Relaxed structures from a DFT study of interstitial H at the Ga core of the 30° Shockley partial in GaAs (F-43m)

They can include metastable forms and reference structures, such as a clean host or a free molecule. Learned potentials proposed many of the starting structures, and made any amorphous part.

The defect in the perfect supercell (As288Ga288H, net moment 1 μB), relaxed in r2SCAN:
577
Lattice="20.8284 -19.6372 0 20.8284 19.6372 0 0 0 16.0337" pbc="T T T"
As 20.82 -17.187 -0.001
Ga 23.136 -16.367 -0.002
As 23.14 -13.911 -0.001
Ga 25.456 -13.089 -0.001
As 25.461 -10.632 -0.001
Ga 27.78 -9.806 -0.001
As 27.791 -7.348 -0.002
Ga 30.105 -6.469 -0.001
As 37.011 -4.103 0.001
As 4.622 -0.821 -0.001
As 39.325 -0.826 -0.001
As 32.333 -0.709 -0.001
As 6.937 2.451 -0.001
As 34.72 2.461 -0.001
Ga 37.023 3.283 -0.002
As 9.252 5.723 -0.001
As 11.567 8.994 -0.002
As 13.878 12.268 -0.001
As 23.138 15.543 -0.002
Ga 28.981 -3.291 1.943
Ga 19.663 -16.369 2.003
As 19.667 -13.913 2.003
As 26.608 -13.914 2.003
Ga 15.04 -13.09 2.002
Ga 21.982 -13.094 2.003
As 15.042 -10.635 2.002
As 21.985 -10.638 2.002
As 28.921 -10.645 2.003
Ga 10.412 -9.818 2.002
Ga 17.357 -9.819 2.002
Ga 24.301 -9.819 2.002
As 10.413 -7.364 2.002
As 17.358 -7.364 2.002
As 24.304 -7.364 2.002
As 31.225 -7.378 1.997
Ga 33.543 -6.591 2.021
Ga 12.727 -6.546 2.002
Ga 19.673 -6.546 2.002
Ga 26.622 -6.541 1.997
As 5.782 -4.093 2.002
As 12.727 -4.092 2.002
As 19.674 -4.093 2.002
As 26.639 -4.089 1.993
Ga 8.096 -3.274 2.002
Ga 15.042 -3.274 2.002
Ga 21.99 -3.274 2.002
Ga 35.846 -3.29 2.011
As 1.147 -0.822 2.002
As 8.095 -0.82 2.003
As 15.041 -0.821 2.002
As 21.985 -0.82 2.002
As 28.911 -0.828 2.009
As 35.851 -0.827 2.005
Ga 3.462 -0.004 2.002
Ga 10.41 -0.002 2.002
Ga 17.355 -0.003 2.002
Ga 24.3 -0.002 2
Ga 31.204 0.025 2.023
Ga 38.165 -0.007 2.004
As 3.464 2.451 2.003
As 10.41 2.451 2.003
As 17.355 2.45 2.002
As 24.299 2.453 2.002
As 31.235 2.476 2.012
As 38.177 2.451 2.001
Ga 5.779 3.269 2.002
Ga 12.725 3.269 2.002
Ga 19.67 3.27 2.001
Ga 26.614 3.272 2.002
Ga 33.558 3.277 1.997
As 12.725 5.723 2.003
As 19.669 5.723 2.002
As 26.612 5.727 2.002
As 33.553 5.732 2.004
Ga 8.094 6.54 2.002
Ga 15.04 6.541 2.002
Ga 21.984 6.543 2.001
Ga 28.926 6.548 2.002
As 15.039 8.993 2.002
As 21.983 8.997 2.002
As 28.926 9.002 2.002
Ga 10.406 9.811 2.001
Ga 17.353 9.814 2.003
Ga 24.297 9.817 2.001
As 17.351 12.266 2.005
As 24.297 12.271 2.002
Ga 19.664 13.088 2.002
Ga 26.61 13.09 2.002
As 19.663 15.542 2.003
Ga 21.977 16.36 2.001
As 33.557 -4.161 2.108
As 20.822 -17.186 4.007
Ga 23.136 -16.368 4.007
As 16.196 -13.912 4.006
As 23.138 -13.913 4.007
Ga 18.51 -13.094 4.006
Ga 25.452 -13.094 4.007
As 11.569 -10.634 4.007
As 18.513 -10.639 4.006
As 25.454 -10.64 4.008
Ga 13.884 -9.818 4.006
Ga 20.828 -9.82 4.006
Ga 27.768 -9.82 4.007
As 13.885 -7.364 4.006
As 20.83 -7.366 4.006
As 27.77 -7.366 4.006
Ga 9.255 -6.546 4.006
Ga 16.2 -6.546 4.006
Ga 23.146 -6.546 4.005
Ga 30.088 -6.546 4.005
As 9.255 -4.092 4.006
As 16.2 -4.092 4.006
As 23.151 -4.093 4.003
As 30.063 -4.092 4.007
As 37.04 -4.096 4.013
Ga 4.624 -3.275 4.005
Ga 11.57 -3.274 4.006
Ga 18.515 -3.275 4.005
Ga 25.472 -3.275 3.997
Ga 32.373 -3.282 4.041
As 4.622 -0.82 4.006
As 11.568 -0.82 4.007
As 18.513 -0.821 4.006
As 25.45 -0.82 4.008
As 32.391 -0.822 4.004
As 39.334 -0.825 4.006
Ga 6.937 -0.002 4.006
Ga 13.883 -0.003 4.006
Ga 20.828 -0.002 4.005
Ga 27.763 -0.004 4.008
Ga 34.709 -0.002 4.005
Ga 41.647 -0.004 4.006
As 6.937 2.452 4.007
As 13.883 2.451 4.007
As 20.827 2.452 4.006
As 27.769 2.454 4.007
As 34.706 2.454 4.006
Ga 9.252 3.27 4.007
Ga 16.198 3.268 4.006
Ga 23.142 3.271 4.005
Ga 30.079 3.285 4.012
Ga 37.021 3.269 4.006
As 9.252 5.724 4.007
As 16.198 5.722 4.006
As 23.141 5.725 4.005
As 30.08 5.738 4.01
Ga 11.568 6.542 4.007
Ga 18.512 6.541 4.006
Ga 25.455 6.545 4.005
Ga 32.397 6.549 4.007
As 11.569 8.995 4.006
As 18.512 8.994 4.007
As 25.455 8.999 4.005
Ga 13.888 9.803 4.014
Ga 20.825 9.815 4.006
Ga 27.769 9.819 4.006
As 13.892 12.251 4.019
As 20.825 12.269 4.006
As 27.769 12.273 4.006
Ga 16.202 13.091 4.012
Ga 23.138 13.089 4.006
As 23.138 15.543 4.006
Ga 18.517 16.356 4.016
Ga 19.664 -16.369 6.011
As 19.666 -13.913 6.011
As 26.61 -13.912 6.011
Ga 15.039 -13.093 6.01
Ga 21.98 -13.095 6.011
As 15.041 -10.638 6.01
As 21.982 -10.64 6.011
As 28.926 -10.64 6.011
Ga 10.412 -9.817 6.011
Ga 17.355 -9.82 6.01
Ga 24.297 -9.821 6.011
As 10.413 -7.363 6.011
As 17.357 -7.366 6.01
As 24.298 -7.367 6.011
As 31.24 -7.368 6.012
Ga 33.556 -6.552 6.012
Ga 12.727 -6.546 6.011
Ga 19.672 -6.548 6.01
Ga 26.613 -6.548 6.01
As 5.783 -4.092 6.009
As 12.728 -4.092 6.011
As 19.674 -4.094 6.009
As 26.607 -4.094 6.013
As 33.558 -4.097 6.023
Ga 8.097 -3.274 6.01
Ga 15.043 -3.275 6.011
Ga 21.989 -3.275 6.007
Ga 28.92 -3.276 6.012
Ga 35.876 -3.28 6.008
As 1.151 -0.822 6.011
As 8.095 -0.82 6.011
As 15.04 -0.821 6.011
As 21.983 -0.821 6.011
As 28.923 -0.82 6.011
As 35.864 -0.824 6.011
Ga 3.465 -0.002 6.011
Ga 10.41 -0.002 6.011
Ga 17.355 -0.004 6.01
Ga 24.296 -0.002 6.011
Ga 31.24 -0.003 6.008
Ga 38.177 -0.006 6.01
As 17.356 2.449 6.01
As 3.466 2.452 6.011
As 10.41 2.452 6.011
As 24.298 2.453 6.01
As 31.237 2.454 6.011
As 38.178 2.45 6.011
Ga 5.78 3.271 6.011
Ga 12.725 3.269 6.011
Ga 19.67 3.268 6.01
Ga 26.612 3.272 6.01
Ga 33.552 3.272 6.011
As 12.725 5.722 6.011
As 19.67 5.722 6.01
As 26.611 5.727 6.01
As 33.553 5.728 6.011
Ga 8.096 6.544 6.011
Ga 15.042 6.535 6.013
Ga 21.984 6.542 6.009
Ga 28.924 6.551 6.013
As 15.045 8.986 6.016
As 21.984 8.997 6.01
As 28.925 9.005 6.012
Ga 10.413 9.816 6.01
Ga 17.357 9.811 6.012
Ga 24.297 9.817 6.009
As 17.357 12.264 6.014
As 24.297 12.271 6.01
Ga 19.669 13.086 6.012
Ga 26.611 13.091 6.009
As 19.677 15.54 6.017
Ga 21.987 16.361 6.013
As 20.822 -17.187 8.016
Ga 23.136 -16.367 8.015
As 16.195 -13.913 8.015
As 23.138 -13.913 8.015
Ga 18.509 -13.095 8.015
Ga 25.453 -13.094 8.015
As 11.569 -10.636 8.014
As 18.511 -10.64 8.015
As 25.455 -10.64 8.015
Ga 13.884 -9.819 8.014
Ga 20.825 -9.822 8.015
Ga 27.77 -9.82 8.015
As 13.885 -7.365 8.015
As 20.827 -7.367 8.015
As 27.769 -7.366 8.015
Ga 9.254 -6.545 8.014
Ga 16.2 -6.547 8.015
Ga 23.142 -6.548 8.015
Ga 30.085 -6.546 8.015
As 9.254 -4.091 8.015
As 16.202 -4.093 8.015
As 23.138 -4.094 8.015
As 30.082 -4.092 8.015
As 37.026 -4.096 8.016
Ga 4.629 -3.274 8.015
Ga 11.569 -3.274 8.015
Ga 18.518 -3.275 8.015
Ga 25.45 -3.274 8.015
Ga 32.4 -3.277 8.015
As 4.623 -0.82 8.015
As 11.568 -0.82 8.015
As 18.512 -0.822 8.015
As 25.454 -0.82 8.015
As 32.393 -0.82 8.015
As 39.336 -0.823 8.015
Ga 6.937 -0.002 8.015
Ga 13.882 -0.003 8.015
Ga 20.825 -0.004 8.014
Ga 27.77 -0.001 8.015
Ga 34.709 -0.006 8.015
As 6.938 2.452 8.015
As 13.883 2.45 8.015
As 20.827 2.451 8.015
As 27.767 2.454 8.014
As 34.708 2.451 8.015
Ga 9.253 3.271 8.015
Ga 16.199 3.264 8.015
Ga 23.141 3.27 8.014
Ga 30.083 3.272 8.015
Ga 37.022 3.268 8.015
As 9.253 5.724 8.015
As 16.2 5.716 8.015
As 23.14 5.725 8.014
As 30.082 5.728 8.014
Ga 11.569 6.542 8.015
Ga 18.514 6.538 8.014
Ga 25.454 6.545 8.014
Ga 32.396 6.546 8.015
As 11.569 8.996 8.015
As 18.515 8.992 8.015
As 25.455 8.999 8.014
Ga 13.885 9.812 8.015
Ga 20.828 9.813 8.014
Ga 27.767 9.822 8.014
As 13.886 12.265 8.015
As 20.828 12.267 8.015
As 27.768 12.276 8.015
Ga 16.199 13.087 8.016
Ga 23.141 13.088 8.015
As 23.146 15.542 8.015
Ga 18.511 16.359 8.016
Ga 20.821 19.633 8.015
Ga 19.664 -16.369 10.019
As 19.666 -13.913 10.019
As 26.61 -13.913 10.02
Ga 15.039 -13.094 10.019
Ga 21.981 -13.095 10.019
As 15.041 -10.638 10.019
As 21.983 -10.64 10.019
As 28.926 -10.64 10.02
Ga 10.412 -9.817 10.018
Ga 17.355 -9.821 10.019
Ga 24.297 -9.821 10.019
As 10.412 -7.363 10.018
As 17.357 -7.366 10.019
As 24.298 -7.367 10.019
As 31.24 -7.368 10.019
Ga 33.556 -6.552 10.018
Ga 12.727 -6.546 10.018
Ga 19.672 -6.548 10.02
Ga 26.614 -6.549 10.02
As 5.783 -4.092 10.021
As 12.728 -4.092 10.019
As 19.674 -4.094 10.021
As 26.607 -4.094 10.017
As 33.559 -4.097 10.006
Ga 8.097 -3.274 10.02
Ga 15.043 -3.275 10.019
Ga 21.99 -3.275 10.023
Ga 28.92 -3.275 10.018
Ga 35.876 -3.281 10.024
As 1.151 -0.822 10.02
As 8.095 -0.82 10.02
As 15.04 -0.821 10.019
As 21.982 -0.821 10.019
As 28.924 -0.82 10.019
As 35.864 -0.824 10.018
Ga 3.465 -0.003 10.02
Ga 10.409 -0.002 10.019
Ga 17.355 -0.004 10.02
Ga 24.296 -0.002 10.017
Ga 31.241 -0.003 10.023
Ga 38.178 -0.006 10.02
As 17.355 2.449 10.02
As 3.466 2.452 10.02
As 10.41 2.451 10.02
As 24.297 2.452 10.018
As 31.237 2.454 10.019
As 38.179 2.45 10.02
Ga 5.78 3.271 10.02
Ga 12.725 3.269 10.019
Ga 19.67 3.268 10.019
Ga 26.612 3.272 10.019
Ga 33.551 3.272 10.02
As 12.725 5.722 10.02
As 19.67 5.722 10.02
As 26.611 5.727 10.018
As 33.553 5.728 10.018
Ga 8.096 6.543 10.02
Ga 15.042 6.535 10.017
Ga 21.984 6.542 10.019
Ga 28.924 6.551 10.015
As 15.044 8.986 10.015
As 21.984 8.996 10.02
As 28.925 9.004 10.017
Ga 10.413 9.815 10.02
Ga 17.357 9.811 10.017
Ga 24.297 9.816 10.019
As 17.357 12.264 10.018
As 24.297 12.271 10.02
Ga 19.669 13.086 10.018
Ga 26.61 13.091 10.019
As 19.677 15.54 10.015
Ga 21.986 16.361 10.017
As 20.822 -17.186 12.024
Ga 23.136 -16.367 12.024
As 16.196 -13.912 12.024
As 23.138 -13.913 12.024
Ga 18.51 -13.094 12.024
Ga 25.453 -13.094 12.024
As 11.569 -10.634 12.022
As 18.513 -10.639 12.024
As 25.454 -10.64 12.023
Ga 13.884 -9.818 12.022
Ga 20.828 -9.82 12.024
Ga 27.769 -9.82 12.024
As 13.885 -7.364 12.023
As 20.83 -7.366 12.024
As 27.77 -7.366 12.024
Ga 9.255 -6.546 12.023
Ga 16.2 -6.547 12.023
Ga 23.147 -6.546 12.024
Ga 30.088 -6.546 12.025
As 9.255 -4.092 12.024
As 16.2 -4.093 12.024
As 23.152 -4.093 12.028
As 30.064 -4.092 12.023
As 37.039 -4.095 12.022
Ga 4.623 -3.275 12.024
Ga 11.569 -3.274 12.023
Ga 18.515 -3.275 12.024
Ga 25.473 -3.274 12.032
Ga 32.374 -3.283 11.988
As 4.622 -0.821 12.025
As 11.568 -0.821 12.024
As 18.513 -0.822 12.024
As 25.45 -0.82 12.021
As 32.392 -0.823 12.027
As 39.334 -0.825 12.025
Ga 6.936 -0.002 12.024
Ga 13.882 -0.003 12.023
Ga 20.827 -0.003 12.024
Ga 27.763 -0.004 12.021
Ga 34.711 -0.002 12.024
Ga 41.647 -0.004 12.024
As 6.937 2.452 12.024
As 13.882 2.45 12.024
As 20.827 2.451 12.024
As 27.769 2.454 12.021
As 34.706 2.454 12.024
Ga 9.252 3.27 12.024
Ga 16.197 3.268 12.024
Ga 23.141 3.27 12.023
Ga 30.08 3.285 12.017
Ga 37.021 3.269 12.025
As 9.253 5.723 12.024
As 16.198 5.721 12.024
As 23.141 5.724 12.023
As 30.08 5.738 12.019
Ga 11.568 6.542 12.024
Ga 18.512 6.54 12.023
Ga 25.455 6.544 12.023
Ga 32.397 6.548 12.022
As 11.569 8.995 12.025
As 18.512 8.994 12.024
As 25.455 8.999 12.023
Ga 13.888 9.803 12.016
Ga 20.825 9.815 12.023
Ga 27.768 9.819 12.023
As 13.892 12.25 12.012
As 20.825 12.269 12.024
As 27.769 12.273 12.023
Ga 16.201 13.092 12.019
Ga 23.138 13.089 12.023
As 23.138 15.543 12.025
Ga 18.515 16.356 12.015
As 33.555 -4.163 13.923
Ga 19.663 -16.368 14.028
As 19.668 -13.912 14.028
As 26.608 -13.914 14.028
Ga 15.04 -13.09 14.027
Ga 21.983 -13.094 14.028
As 15.042 -10.636 14.027
As 21.986 -10.638 14.028
As 28.921 -10.644 14.028
Ga 10.412 -9.818 14.027
Ga 17.357 -9.819 14.027
Ga 24.302 -9.819 14.028
As 10.413 -7.364 14.027
As 17.358 -7.364 14.027
As 24.305 -7.364 14.028
As 31.225 -7.378 14.035
Ga 33.543 -6.593 14.008
Ga 12.727 -6.546 14.027
Ga 19.673 -6.546 14.027
Ga 26.623 -6.541 14.032
As 5.782 -4.093 14.028
As 12.727 -4.092 14.028
As 19.674 -4.093 14.028
As 26.641 -4.089 14.037
Ga 8.096 -3.275 14.027
Ga 15.042 -3.274 14.028
Ga 21.99 -3.274 14.028
Ga 35.841 -3.288 14.025
As 1.148 -0.823 14.029
As 8.095 -0.821 14.028
As 15.04 -0.821 14.028
As 21.985 -0.82 14.028
As 28.911 -0.827 14.02
As 35.852 -0.825 14.025
Ga 3.462 -0.004 14.028
Ga 10.409 -0.003 14.028
Ga 17.355 -0.004 14.028
Ga 24.3 -0.002 14.028
Ga 31.206 0.025 14.007
Ga 38.166 -0.007 14.026
As 17.355 2.45 14.028
As 3.464 2.451 14.028
As 10.41 2.451 14.028
As 24.299 2.452 14.027
As 31.235 2.476 14.018
As 38.177 2.451 14.03
Ga 5.779 3.269 14.028
Ga 12.725 3.269 14.028
Ga 19.669 3.269 14.027
Ga 26.614 3.271 14.026
Ga 33.558 3.276 14.034
As 12.725 5.722 14.028
As 19.669 5.723 14.028
As 26.612 5.727 14.027
As 33.553 5.731 14.026
Ga 8.094 6.54 14.028
Ga 15.04 6.54 14.028
Ga 21.983 6.543 14.027
Ga 28.926 6.548 14.027
As 15.039 8.993 14.028
As 21.983 8.997 14.028
As 28.926 9.002 14.027
Ga 10.406 9.811 14.029
Ga 17.352 9.814 14.026
Ga 24.297 9.817 14.027
As 17.351 12.266 14.026
As 24.297 12.271 14.028
Ga 19.664 13.088 14.028
Ga 26.61 13.09 14.027
As 19.664 15.542 14.028
Ga 21.977 16.36 14.029
Ga 28.983 -3.289 14.084
As 16.201 -13.902 16.032
Ga 18.514 -13.088 16.032
As 11.57 -10.635 16.031
As 18.515 -10.634 16.032
Ga 13.885 -9.818 16.031
Ga 20.83 -9.818 16.032
As 13.885 -7.364 16.031
As 20.831 -7.364 16.032
Ga 9.254 -6.546 16.031
Ga 16.2 -6.546 16.031
Ga 23.148 -6.545 16.031
As 9.255 -4.092 16.032
As 16.201 -4.092 16.032
As 23.149 -4.092 16.032
As 30.268 -4.028 16.032
Ga 4.623 -3.275 16.031
Ga 11.569 -3.274 16.031
Ga 18.516 -3.275 16.031
Ga 25.469 -3.276 16.031
Ga 32.99 -3.064 16.031
H 34.555 -2.506 16.03
As 11.568 -0.82 16.032
As 18.513 -0.821 16.032
As 25.457 -0.82 16.031
Ga 6.937 -0.003 16.032
Ga 13.882 -0.003 16.032
Ga 20.827 -0.003 16.031
Ga 27.774 -0.001 16.031
Ga 34.681 -0.01 16.031
Ga 41.641 -0.006 16.032
As 13.882 2.451 16.032
As 20.827 2.451 16.031
As 27.769 2.455 16.031
Ga 9.252 3.269 16.032
Ga 16.197 3.268 16.032
Ga 23.142 3.27 16.031
Ga 30.082 3.277 16.031
As 16.198 5.721 16.032
As 23.141 5.725 16.031
As 30.082 5.732 16.031
Ga 11.568 6.542 16.032
Ga 18.511 6.542 16.031
Ga 25.455 6.544 16.031
Ga 32.398 6.547 16.031
As 18.51 8.996 16.032
As 25.455 8.999 16.031
Ga 13.881 9.817 16.032
Ga 20.824 9.816 16.031
Ga 27.768 9.819 16.031
As 20.824 12.27 16.032
As 27.769 12.273 16.031
Ga 16.196 13.087 16.032
Ga 23.137 13.088 16.031
Ga 18.496 16.354 16.032
